Relaxed point defects in HgAl2O4 (Fd-3m)

Each is one defect in a periodic cell, named by the atoms that it adds and removes. Nearby atoms may have rearranged, and its site needn't be the most stable one. Unless it was free, the lattice is the bulk crystal's, which may come from another functional.

Hg in place of one Al atom (Al23Hg13O48, charge -2, atomic moments summing to 0.8 μB), loosely relaxed in r2SCAN:
84
Lattice="-8.4592 -4.2296 4.2296 -4.2296 4.2296 8.4592 -4.2296 8.4592 -4.2296" pbc="T T T"
Al -4.093 6.506 -1.955
O -3.813 4.676 -1.864
O -6.107 6.578 -1.908
O -10.223 4.145 -0.252
Al -8.318 4.229 -0.14
O -4.47 6.608 -0.057
O -6.281 8.275 -0.125
Al -2.116 2.108 0.003
Al -6.342 6.343 -0.001
O -6.402 4.412 0.123
O -8.214 6.079 0.055
O -4.042 1.944 0.162
Hg -11.789 5.049 0.897
Hg -7.416 1.049 1.04
Hg -7.471 9.521 1.332
O -8.205 4.313 1.765
O -4.042 0.194 1.906
O -2.318 1.938 1.929
O -6.577 6.109 1.906
O -8.871 8.011 1.863
Al -8.59 6.181 1.953
O -10.591 2.118 2.095
Al -4.227 2.114 2.113
Al -6.317 4.198 2.069
O -10.552 6.34 2.133
Al -2.137 0.03 2.158
Al -10.446 0.165 2.239
O -6.136 2.29 2.299
O -4.412 4.035 2.322
O -8.569 -0.186 2.368
O -12.937 4.144 2.462
Hg -5.269 -1.05 3.187
Hg -5.561 7.396 3.243
Hg -9.354 3.408 3.331
O -8.891 6.039 3.794
O -10.823 8.01 3.814
O -8.662 -1.948 4.023
O -10.318 -0.186 4.116
O -4.412 2.284 4.065
O -6.18 4.046 4.05
Al -10.732 6.181 4.095
Al -8.457 -0.001 4.229
Al -6.338 2.12 4.224
Hg -8.457 8.458 4.229
O -6.596 0.184 4.341
Al -4.252 4.229 4.254
O -8.251 1.947 4.434
Al -12.825 4.229 4.367
O -10.92 4.313 4.48
O -12.631 6.079 4.472
O -8.022 10.877 4.663
Hg -11.352 9.521 5.214
Hg -11.644 1.049 5.269
Hg -7.427 5.502 5.258
O -8.344 0.184 6.089
O -6.541 1.866 6.144
O -10.779 6.109 6.108
Al -6.467 -0.166 6.219
O -4.048 4.412 6.182
Al -8.461 2.12 6.347
O -12.562 4.411 6.283
Al -12.686 6.344 6.343
Al -10.616 4.198 6.368
O -12.81 8.276 6.404
O -10.386 2.29 6.549
O -8.634 4.045 6.505
O -6.142 6.592 6.543
O -14.593 6.578 6.579
Hg -9.442 7.396 7.125
Hg -9.497 -1.05 7.416
Hg -5.256 2.956 7.429
O -12.742 6.608 8.215
O -8.619 2.284 8.273
O -10.363 4.035 8.273
Al -8.431 4.229 8.433
Al -10.571 2.114 8.458
O -10.779 0.193 8.643
O -12.523 1.944 8.643
O -6.503 4.412 8.636
Al -14.64 6.506 8.592
O -14.549 4.677 8.873
O -10.757 1.938 10.367
Al -10.526 0.03 10.548
Al -12.682 2.108 10.569

Al in place of one O atom (Al25Hg12O47, charge +1), loosely relaxed in r2SCAN:
84
Lattice="-8.4592 -4.2296 4.2296 -4.2296 4.2296 8.4592 -4.2296 8.4592 -4.2296" pbc="T T T"
Al -4.28 5.904 -2.072
O -6.044 6.592 -1.931
O -10.221 4.948 -0.309
O -4.364 6.582 -0.273
O -6.186 8.286 -0.063
Al -8.45 4.39 -0.002
Al -6.281 6.43 0.023
Al -2.083 2.074 0.07
O -3.992 1.883 0.162
O -6.528 4.515 0.207
O -8.127 6.305 0.182
Al -11.048 6.186 0.721
Hg -7.41 1.083 1.046
Hg -11.766 3.815 1.126
Hg -7.403 9.619 1.16
O -3.981 0.243 1.928
O -2.378 2.072 1.933
O -8.284 4.471 1.904
O -10.781 1.57 2.042
O -6.488 6.168 1.966
Al -4.215 2.176 2.112
Al -6.315 4.276 2.133
Al -8.345 6.354 2.056
Al -2.084 0.148 2.19
O -8.636 -0.233 2.283
O -6.138 2.359 2.274
O -4.399 4.094 2.288
O -8.728 8.186 2.259
O -13.046 4.832 2.553
Hg -5.196 -0.98 3.129
Hg -9.628 3.18 3.081
Hg -5.146 7.348 3.163
O -8.827 6.385 3.917
O -10.539 8.096 3.916
O -4.408 2.341 4.045
O -6.129 4.091 4.037
O -8.344 -1.915 4.109
O -10.323 -0.296 4.08
Al -8.459 0.083 4.184
Al -6.338 2.198 4.198
Al -4.163 4.244 4.231
Al -8.544 8.229 4.193
O -6.534 0.279 4.34
Al -12.749 4.38 4.288
O -8.28 2.016 4.366
O -10.826 4.457 4.446
Al -10.683 6.319 4.44
O -6.597 8.423 4.407
O -8.49 10.012 4.449
O -12.553 6.286 4.636
Hg -11.577 1.069 5.236
Hg -7.401 5.332 5.269
Hg -11.552 9.561 5.273
O -8.28 0.285 6.096
O -6.513 1.994 6.13
O -3.956 4.449 6.189
O -12.519 4.496 6.229
O -8.297 8.298 6.168
Al -6.376 0.113 6.292
Al -8.453 2.187 6.309
O -10.764 6.15 6.276
Al -10.573 4.251 6.389
Al -6.33 8.222 6.38
O -10.379 2.343 6.527
O -8.638 4.083 6.523
Al -12.725 6.419 6.475
O -6.037 6.386 6.624
O -12.815 8.3 6.575
O -14.696 6.647 6.745
Hg -9.405 -1.068 7.362
Hg -5.177 3.145 7.427
Hg -9.616 7.333 7.648
O -8.591 2.334 8.243
O -10.36 4.067 8.284
Al -10.526 2.132 8.434
O -13.027 6.642 8.411
Al -8.405 4.237 8.459
Al -14.855 6.039 8.545
O -10.69 0.202 8.658
O -12.458 1.893 8.655
O -6.442 4.428 8.708
O -10.7 2.067 10.284
Al -10.506 0.145 10.577
Al -12.588 2.112 10.581

Al in place of one O atom (Al25Hg12O47, charge +3), loosely relaxed in r2SCAN:
84
Lattice="-8.4592 -4.2296 4.2296 -4.2296 4.2296 8.4592 -4.2296 8.4592 -4.2296" pbc="T T T"
Al -4.179 6.298 -2.165
Al -6.152 8.42 -2.13
O -6.103 6.477 -1.99
O -10.386 4.078 -0.166
O -4.393 6.449 -0.208
O -6.103 8.217 -0.212
Al -1.935 2.093 -0.009
Al -8.425 4.216 -0.036
Al -6.296 6.296 -0.048
O -8.208 6.161 0.141
O -6.51 4.388 0.195
O -3.911 2.012 0.37
Hg -7.501 1.016 0.98
Hg -7.374 9.478 1.001
Hg -11.064 5.543 1.317
O -10.751 1.849 1.875
O -8.292 4.44 1.899
O -6.507 6.17 1.92
Al -8.339 6.33 2.025
O -3.868 0.37 2.065
Al -4.55 2.107 2.143
Al -6.425 4.253 2.103
O -8.653 -0.197 2.296
O -6.33 2.333 2.33
O -12.724 3.946 2.257
O -8.797 8.223 2.256
O -4.5 4.051 2.366
Al -12.522 6.91 2.693
Hg -9.545 3.14 3.107
Hg -5.118 7.321 3.141
Hg -5.2 -0.97 3.166
O -10.973 7.85 3.609
O -8.799 6.556 3.919
O -8.524 -1.962 4.01
O -10.392 -0.233 4.025
O -4.558 2.34 4.106
O -6.353 4.085 4.056
Al -8.25 8.415 4.149
Al -8.49 -0.029 4.187
Al -6.523 2.17 4.241
Al -12.651 4.137 4.195
Al -4.568 4.293 4.328
O -12.605 6.087 4.276
O -6.448 8.587 4.345
O -8.257 10.283 4.335
O -6.577 0.259 4.384
Al -10.578 6.216 4.387
O -8.384 1.918 4.49
O -10.73 4.38 4.478
Hg -11.492 9.405 5.195
Hg -11.572 1.06 5.299
Hg -7.533 5.44 5.348
O -8.255 8.545 6.045
O -9.946 -2.344 6.148
O -8.413 0.043 6.123
O -3.978 4.379 6.093
O -12.489 4.454 6.136
Al -6.37 0.19 6.213
O -6.63 1.984 6.192
O -10.793 6.194 6.188
Al -12.726 6.358 6.347
Al -6.308 8.41 6.311
Al -8.515 2.175 6.399
Al -10.574 4.234 6.414
Al -14.731 8.509 6.413
O -14.628 6.55 6.506
O -6.094 6.482 6.519
O -10.393 2.317 6.633
O -8.666 4.102 6.573
O -12.797 8.267 6.556
Hg -5.225 3.211 7.424
Hg -10.664 -0.979 7.463
Hg -9.412 7.38 7.467
O -8.53 2.388 8.322
O -12.907 6.54 8.255
O -10.295 4.084 8.357
Al -14.789 6.347 8.434
Al -8.359 4.271 8.507
Al -10.457 2.178 8.561
O -12.425 1.84 8.663
O -6.479 4.451 8.677
O -10.269 0.365 8.835
O -10.736 2.001 10.458
Al -12.608 2.111 10.62

Al in place of one O atom (Al25Hg12O47, charge +5), loosely relaxed in r2SCAN:
84
Lattice="-8.4592 -4.2296 4.2296 -4.2296 4.2296 8.4592 -4.2296 8.4592 -4.2296" pbc="T T T"
Al -4.117 6.287 -2.096
Al -6.236 8.425 -2.114
O -5.989 6.561 -1.881
O -10.355 4.093 -0.195
O -6.083 8.307 -0.182
Al -2.033 2.009 -0.095
O -4.352 6.509 -0.145
Al -8.448 4.264 0.026
Al -6.243 6.366 0.047
O -6.543 4.44 0.212
O -8.206 6.229 0.195
O -3.977 1.9 0.265
Hg -7.404 9.542 1.035
Hg -11.693 5.275 1.064
O -1.746 1.722 1.707
O -10.715 1.836 1.899
O -8.334 4.517 1.931
O -3.952 0.234 1.983
O -6.441 6.178 1.955
Al -4.578 2.007 2.059
Al -6.435 4.229 2.09
Al -8.233 6.388 2.071
O -8.639 -0.268 2.228
O -8.827 8.214 2.242
O -6.363 2.288 2.28
O -4.495 3.953 2.29
O -12.676 3.981 2.368
Hg -9.56 3.178 3.139
Hg -5.303 -1.038 3.176
Hg -5.095 7.372 3.236
Al -12.575 8.023 3.812
O -8.499 -1.972 3.924
O -8.822 6.551 3.903
O -10.752 8.117 3.867
O -10.374 -0.314 4.001
O -4.576 2.242 4.012
O -6.35 4.039 3.999
Al -8.496 -0.07 4.149
Al -6.529 2.115 4.176
Al -4.562 4.179 4.218
Al -8.36 8.456 4.185
Al -12.645 4.22 4.252
O -6.507 8.586 4.336
O -6.622 0.164 4.432
O -8.4 1.825 4.431
O -10.747 4.48 4.444
O -12.503 6.339 4.39
O -8.25 10.333 4.387
Al -10.558 6.304 4.512
Hg -11.58 0.995 5.258
Hg -7.526 5.402 5.286
Hg -11.658 9.798 5.563
O -3.889 4.273 5.962
O -6.603 2.04 6.091
O -12.479 4.47 6.139
O -8.249 8.561 6.079
O -8.308 0.103 6.339
Al -6.371 0.266 6.258
Al -8.495 2.18 6.293
O -10.747 6.165 6.295
Al -6.297 8.379 6.286
Al -10.56 4.217 6.389
Al -12.667 6.336 6.435
Al -14.701 8.437 6.367
O -10.373 2.279 6.545
O -8.667 4.062 6.507
O -6.058 6.413 6.461
O -14.578 6.525 6.531
O -12.768 8.262 6.555
Hg -10.636 -1.118 7.243
Hg -5.174 3.191 7.346
Hg -9.424 7.465 7.523
O -8.523 2.294 8.223
O -10.297 3.99 8.307
O -12.896 6.572 8.306
Al -10.452 2.106 8.444
Al -8.381 4.219 8.432
O -12.349 1.711 8.536
Al -14.778 6.329 8.453
O -6.51 4.317 8.584
O -9.982 0.196 8.672
Hg -11.701 5.182 9.372
O -10.692 1.882 10.331
Al -12.58 2.055 10.495

Al in place of one O atom (Al25Hg12O47, charge +2, atomic moments summing to 0.8 μB), loosely relaxed in r2SCAN:
84
Lattice="-8.4592 -4.2296 4.2296 -4.2296 4.2296 8.4592 -4.2296 8.4592 -4.2296" pbc="T T T"
Al -4.282 5.916 -2.055
O -6.04 6.584 -1.949
O -10.279 4.863 -0.268
O -4.365 6.574 -0.27
O -6.191 8.272 -0.078
Al -8.448 4.356 0.006
Al -6.295 6.412 0.014
Al -2.07 2.085 0.068
O -3.976 1.895 0.171
O -6.535 4.499 0.195
O -8.162 6.276 0.17
Al -11.009 6.275 0.664
Hg -7.402 1.087 1.05
Hg -11.752 3.908 1.132
Hg -7.412 9.601 1.138
O -3.978 0.247 1.922
O -2.35 2.053 1.941
O -8.29 4.457 1.905
O -6.503 6.162 1.948
O -10.791 1.647 1.995
Al -4.204 2.179 2.114
Al -6.317 4.266 2.13
Al -8.355 6.348 2.063
Al -2.098 0.125 2.18
O -8.641 -0.217 2.287
O -6.134 2.353 2.278
O -4.398 4.091 2.29
O -8.727 8.194 2.267
O -13.035 4.745 2.543
Hg -5.181 -0.971 3.105
Hg -9.607 3.194 3.121
Hg -5.145 7.308 3.141
O -8.83 6.39 3.921
O -10.516 8.126 3.939
O -4.406 2.341 4.045
O -6.129 4.094 4.036
O -8.354 -1.91 4.115
O -10.332 -0.27 4.068
Al -8.468 0.093 4.189
Al -6.333 2.197 4.195
Al -4.17 4.246 4.233
Al -8.536 8.249 4.201
Al -12.746 4.35 4.309
O -6.533 0.238 4.359
O -8.267 2.007 4.368
Al -10.678 6.325 4.443
O -6.585 8.393 4.419
O -8.38 10.091 4.433
O -10.826 4.451 4.453
O -12.555 6.268 4.612
Hg -11.576 1.076 5.26
Hg -7.395 5.339 5.268
Hg -11.592 9.553 5.291
O -8.275 0.289 6.109
O -6.511 1.997 6.125
O -3.966 4.445 6.193
O -12.529 4.491 6.233
O -8.306 8.338 6.156
Al -6.373 0.135 6.314
Al -8.456 2.192 6.315
O -10.782 6.157 6.277
Al -10.573 4.252 6.397
Al -6.328 8.247 6.375
O -10.377 2.347 6.533
O -8.637 4.09 6.526
Al -12.731 6.408 6.463
O -6.042 6.402 6.624
O -12.844 8.292 6.582
O -14.708 6.63 6.738
Hg -9.409 -1.052 7.367
Hg -5.203 3.164 7.421
Hg -9.601 7.321 7.641
O -8.59 2.34 8.249
O -10.356 4.069 8.292
Al -10.524 2.135 8.443
O -13.041 6.627 8.41
Al -8.402 4.245 8.453
Al -14.837 5.982 8.506
O -10.695 0.203 8.662
O -12.451 1.902 8.668
O -6.434 4.429 8.705
O -10.7 2.048 10.313
Al -10.525 0.12 10.564
Al -12.602 2.118 10.576

Al in place of one O atom (Al25Hg12O47, charge +4, atomic moments summing to 0.6 μB), loosely relaxed in r2SCAN:
84
Lattice="-8.4592 -4.2296 4.2296 -4.2296 4.2296 8.4592 -4.2296 8.4592 -4.2296" pbc="T T T"
Al -6.18 8.43 -2.155
Al -4.099 6.336 -2.127
O -5.978 6.562 -1.901
O -10.39 4.098 -0.162
O -4.343 6.52 -0.17
O -6.081 8.303 -0.205
Al -1.995 1.994 -0.084
Al -8.462 4.253 0.02
Al -6.243 6.363 0.033
O -3.992 1.897 0.247
O -6.531 4.435 0.197
O -8.194 6.21 0.167
Hg -7.501 0.946 0.932
Hg -7.398 9.519 1.038
Hg -11.309 5.606 1.366
O -1.826 1.743 1.726
O -10.701 1.839 1.898
O -8.311 4.484 1.919
O -6.467 6.18 1.945
O -3.963 0.22 1.962
Al -4.567 1.999 2.043
Al -6.43 4.226 2.078
Al -8.29 6.366 2.051
O -8.631 -0.293 2.252
O -6.354 2.278 2.276
O -12.68 4.027 2.285
O -4.505 3.96 2.287
O -8.812 8.221 2.25
Hg -9.548 3.179 3.145
Hg -5.295 -1.033 3.178
Hg -5.097 7.355 3.209
Al -12.589 8.041 3.808
O -8.812 6.559 3.913
O -10.773 8.13 3.868
O -8.509 -2.04 3.982
O -10.377 -0.32 4.002
O -4.57 2.24 4.007
O -6.355 4.028 4.001
Al -8.5 -0.116 4.165
Al -6.531 2.102 4.177
Al -12.648 4.214 4.195
Al -4.57 4.182 4.222
Al -8.328 8.448 4.184
O -6.481 8.584 4.342
O -6.633 0.164 4.419
O -8.403 1.816 4.426
O -10.762 4.47 4.432
O -12.53 6.358 4.398
O -8.238 10.321 4.376
Al -10.575 6.3 4.451
Hg -11.587 0.985 5.249
Hg -7.531 5.402 5.291
Hg -11.661 9.788 5.57
O -3.903 4.272 5.969
O -6.602 2.009 6.094
O -12.494 4.466 6.115
O -8.235 8.568 6.075
O -8.345 0.126 6.339
Al -6.378 0.21 6.25
Al -8.504 2.155 6.293
O -10.754 6.163 6.256
Al -6.294 8.377 6.29
Al -10.574 4.217 6.374
Al -12.68 6.333 6.413
Al -14.722 8.448 6.412
O -10.389 2.278 6.544
O -8.674 4.045 6.5
O -6.06 6.405 6.466
O -14.59 6.533 6.53
O -12.782 8.267 6.561
Hg -10.648 -1.128 7.303
Hg -5.181 3.173 7.357
Hg -9.429 7.453 7.483
O -8.538 2.294 8.229
O -10.317 3.997 8.296
O -12.891 6.566 8.291
Al -8.391 4.219 8.429
O -12.359 1.709 8.541
Al -10.47 2.111 8.451
Al -14.782 6.365 8.459
O -6.517 4.317 8.58
O -9.992 0.208 8.692
O -10.704 1.884 10.342
Al -12.585 2.027 10.555

Al in place of one Hg atom (Al25Hg11O48, charge +1), relaxed in r2SCAN:
84
Lattice="-8.4592 -4.2296 4.2296 -4.2296 4.2296 8.4592 -4.2296 8.4592 -4.2296" pbc="T T T"
Al -4.187 6.324 -2.148
O -6.077 6.583 -1.979
O -4.362 6.602 -0.263
O -6.088 8.315 -0.257
Al -2.085 2.069 0.031
O -10.574 4.218 0.006
Al -8.469 4.275 0.025
Al -6.314 6.369 -0.033
O -4.018 1.916 0.191
O -6.522 4.449 0.165
O -8.251 6.178 0.16
Hg -7.444 1.062 1.063
Al -11.63 5.288 1.054
Hg -7.382 9.5 1.065
O -4.015 0.192 1.916
O -10.747 1.885 1.941
O -2.288 1.924 1.923
O -8.264 4.429 1.915
O -6.524 6.175 1.885
Al -2.08 0.03 2.071
Al -4.221 2.115 2.109
O -12.686 4.229 2.113
Al -6.327 4.242 2.097
Al -8.473 6.321 2.062
O -10.568 6.353 2.106
O -6.151 2.309 2.29
O -4.402 4.046 2.288
O -8.706 8.21 2.255
O -8.603 -0.268 2.363
Hg -5.276 -1.03 3.137
Hg -9.505 3.175 3.182
Hg -5.265 7.37 3.168
O -4.412 2.3 4.037
O -6.153 4.055 4.028
O -8.721 6.483 3.967
O -10.434 8.208 3.978
O -10.318 -0.267 4.078
O -8.46 -2.119 4.224
Al -6.343 2.123 4.216
Al -4.228 4.229 4.225
Al -12.66 4.276 4.217
Al -10.622 6.323 4.227
Al -8.472 8.413 4.212
Al -8.425 -0.019 4.257
O -6.531 0.188 4.406
O -8.269 1.919 4.413
O -10.769 4.431 4.423
O -12.523 6.179 4.438
O -6.536 8.605 4.428
O -8.274 10.342 4.414
Hg -11.619 1.061 5.238
Hg -7.404 5.326 5.279
Hg -11.62 9.502 5.305
O -6.545 1.918 6.137
O -8.258 8.602 6.149
O -8.275 0.187 6.151
O -12.519 4.448 6.165
O -4.045 4.405 6.165
O -10.798 6.176 6.166
Al -6.38 -0.017 6.302
Al -8.465 2.123 6.339
Al -10.586 4.241 6.36
Al -12.718 6.368 6.375
Al -6.322 8.405 6.36
O -10.392 2.309 6.531
O -8.653 4.055 6.531
O -6.086 6.469 6.595
O -14.665 6.584 6.607
O -12.944 8.316 6.597
Hg -9.541 -1.033 7.406
Hg -5.298 3.129 7.383
Hg -9.515 7.371 7.428
O -8.644 2.3 8.27
O -10.394 4.044 8.283
O -12.949 6.601 8.322
Al -10.574 2.115 8.46
Al -8.455 4.228 8.456
Al -14.836 6.335 8.5
O -6.515 4.405 8.638
O -10.767 0.192 8.665
O -12.492 1.917 8.661
O -10.76 1.922 10.394
Al -10.613 0.028 10.594
Al -12.651 2.069 10.592
